Crystal record: CsAcSe2 (P63/mmc)

CsAcSe2 was modelled from CsAcS2 (P63/mmc; itself a constructed crystal) by replacing S by Se.

The geometry is from r2SCAN (our DFT code, 590 eV cutoff) under symmetry constraints. Single-point runs followed with the hybrid HSE06 (our DFT code). Values from PBEsol (VASP) and the machine-learned potential SevenNet-l3i5+D3(BJ) follow a separate relaxation.

Computing times, on virtual CPUs of a shared AMD EPYC server
Method | k-points | One run
r2SCAN (our DFT code) | 6×6×2 | 43 s on 1 CPU
PBEsol (VASP) | 6×6×2 | not given
r2SCAN (our DFT code, second run) | 6×6×2 | 29 s on 1 CPU
MVS (VASP) | 6×6×2 | not given
HSE06 (our DFT code) | 4×4×1 | 51 s on 2 CPUs
DD-r2SCANH (VASP) | 4×4×1 | not given
SevenNet-l3i5+D3(BJ) | n/a | under 1 s on 1 CPU
One run is the wall time to compute the 8-atom cell from scratch, at fixed geometry with those k-points, plus any analysis of its bands, orbitals and charges, which differs between methods. One run of DD-r2SCANH (VASP) leaves out the run for its permittivity.

Spin-orbit coupling is left out of the properties listed below, though the crystal holds Ac.

Property | r2SCAN | HSE06 | PBEsol | SevenNet-l3i5+D3(BJ)
Band gap (eV) | 2.87 | 3.29 | 2.35 | n/a
Formation energy (eV/atom) | −2.106 | n/a | −1.788 | −1.691
Volume per atom (Å³) | 38.93 | n/a | 37.29 | 36.79
Mean static permittivity | 10.8 | n/a | 11.7 | n/a
Bulk modulus (GPa) | n/a | n/a | 32 | 29
Harmonic-mean electron mass (m_e) | 0.560 | n/a | 0.530 | n/a
Mean electronic permittivity | 4.46 | n/a | 5.10 | n/a

In r2SCAN the gap is indirect; the valence edge is mainly Se p; the conduction edge is mainly Ac d.

At 0 K, r2SCAN finds no imaginary vibration at the zone centre.

The crystal is hexagonal (P63/mmc). Its primitive cell in fractional coordinates:
a, b, c = 4.621, 4.621, 16.841 Å; α, β, γ = 90°, 90°, 120°
Se 0.3333 0.6667 0.5987
Se 0.6667 0.3333 0.4013
Se 0.6667 0.3333 0.0987
Se 0.3333 0.6667 0.9013
Cs 0.3333 0.6667 0.25
Cs 0.6667 0.3333 0.75
Ac 0 0 0
Ac 0 0 0.5

Cs has 6 Se at 3.69 Å; Ac has 6 Se at 3.14 Å.